Relaxed surfaces of AgSn2Te3 (P-3m1)

Miller indices refer to the conventional cell with roughly a = 4.3 Å, c = 10.7 Å. A slab's termination, or an adsorbate's site, needn't be the most stable one. Unless it was free, the lattice is the bulk crystal's, which may come from another functional.

A (01-12) slab (5 Ag, 10 Sn and 15 Te atoms), relaxed in r2SCAN:
30
Lattice="4.3478 0 0 0 13.0803 0 0 0 26.8697" pbc="T T F"
Te 0 4.272 7.106
Te 0 8.963 7.114
Te 0 12.892 7.128
Sn 2.174 6.64 7.237
Ag 2.174 10.938 7.334
Sn 2.174 2.021 7.399
Ag 0 13.067 10.024
Sn 0 8.891 10.149
Te 2.174 6.591 10.167
Te 2.174 2.074 10.329
Sn 0 4.259 10.278
Te 2.174 11.08 10.396
Ag 2.174 2.168 13.435
Te 0 4.208 13.411
Te 0 8.708 13.435
Sn 2.174 10.995 13.351
Te 0 0.127 13.459
Sn 2.174 6.421 13.518
Te 2.174 2.261 16.541
Te 2.174 6.336 16.474
Sn 0 0.077 16.591
Sn 0 8.525 16.72
Te 2.174 10.825 16.702
Ag 0 4.349 16.846
Sn 2.174 2.315 19.47
Ag 2.174 6.478 19.536
Sn 2.174 10.776 19.633
Te 0 4.524 19.742
Te 0 0.063 19.763
Te 0 8.453 19.756

A (01-13) slab (10 Ag, 20 Sn and 30 Te atoms), relaxed in r2SCAN with the first 22 atoms held:
60
Lattice="4.3478 0 0 0 31.1116 0 0 0 27.3438" pbc="T T F"
Sn 0 9.655 11.607
Sn 2.174 25.211 11.607
Te 2.174 7.513 12.044
Te 0 23.069 12.044
Ag 0 5.468 12.378
Ag 2.174 21.024 12.378
Te 2.174 3.424 12.711
Te 0 18.98 12.711
Sn 0 1.282 13.148
Sn 2.174 16.838 13.148
Te 0 14.613 13.672
Te 2.174 30.169 13.672
Sn 2.174 12.389 14.195
Sn 0 27.945 14.195
Te 0 10.247 14.633
Te 2.174 25.803 14.633
Ag 2.174 8.203 14.966
Ag 0 23.758 14.966
Te 0 6.158 15.3
Te 2.174 21.714 15.3
Sn 2.174 4.016 15.737
Sn 0 19.572 15.737
Te 2.174 28.743 7.223
Te 0 13.36 7.518
Sn 2.174 11.42 8.055
Sn 0 26.653 8.119
Ag 0 30.174 8.13
Te 0 8.908 8.442
Te 2.174 24.432 8.438
Sn 2.174 6.976 9.184
Sn 0 22.354 9.206
Te 0 4.791 9.338
Te 2.174 20.214 9.392
Ag 2.174 2.935 9.767
Ag 0 18.326 9.855
Te 0 1.017 10.029
Te 2.174 16.357 10.116
Sn 0 14.174 10.406
Sn 2.174 29.731 10.418
Te 2.174 11.883 10.983
Te 0 27.455 10.981
Te 0 1.772 16.362
Te 2.174 17.344 16.36
Sn 0 15.053 16.938
Sn 2.174 30.608 16.926
Te 2.174 12.87 17.228
Te 0 28.21 17.314
Ag 0 10.901 17.489
Ag 2.174 26.292 17.577
Te 2.174 9.013 17.951
Te 0 24.436 18.006
Sn 0 6.873 18.137
Sn 2.174 22.251 18.16
Te 2.174 4.795 18.906
Te 0 20.319 18.902
Sn 0 2.574 19.225
Ag 0 30.164 19.214
Sn 2.174 17.807 19.289
Te 0 15.867 19.826
Te 2.174 0.483 20.121

A (01-11) slab (4 Ag, 8 Sn and 12 Te atoms), relaxed in r2SCAN with the first 9 atoms held:
24
Lattice="4.3478 0 0 -2.1739 11.3385 0 0 0 28.0172" pbc="T T F"
Sn 2.174 9.763 11.851
Te 2.174 0.53 12.441
Ag 0 2.501 13.077
Te 2.174 4.472 13.714
Sn 0 6.577 14.303
Te 2.174 8.795 14.853
Sn 0 11.013 15.403
Te 0 1.78 15.992
Ag 2.174 3.751 16.629
Sn 0 4.066 7.177
Te 2.174 6.033 7.54
Sn 0 8.626 8.289
Te 2.174 10.65 8.772
Ag 2.174 1.203 9.62
Te 0 3.144 9.956
Sn 2.174 5.333 10.589
Te 0 7.54 11.039
Te 0 5.834 17.124
Sn 2.174 7.731 18.104
Te 0 10.133 18.517
Sn 0 0.875 18.787
Te 2.174 3.104 19.567
Ag 0 4.807 20.128
Te 2.174 6.411 20.753
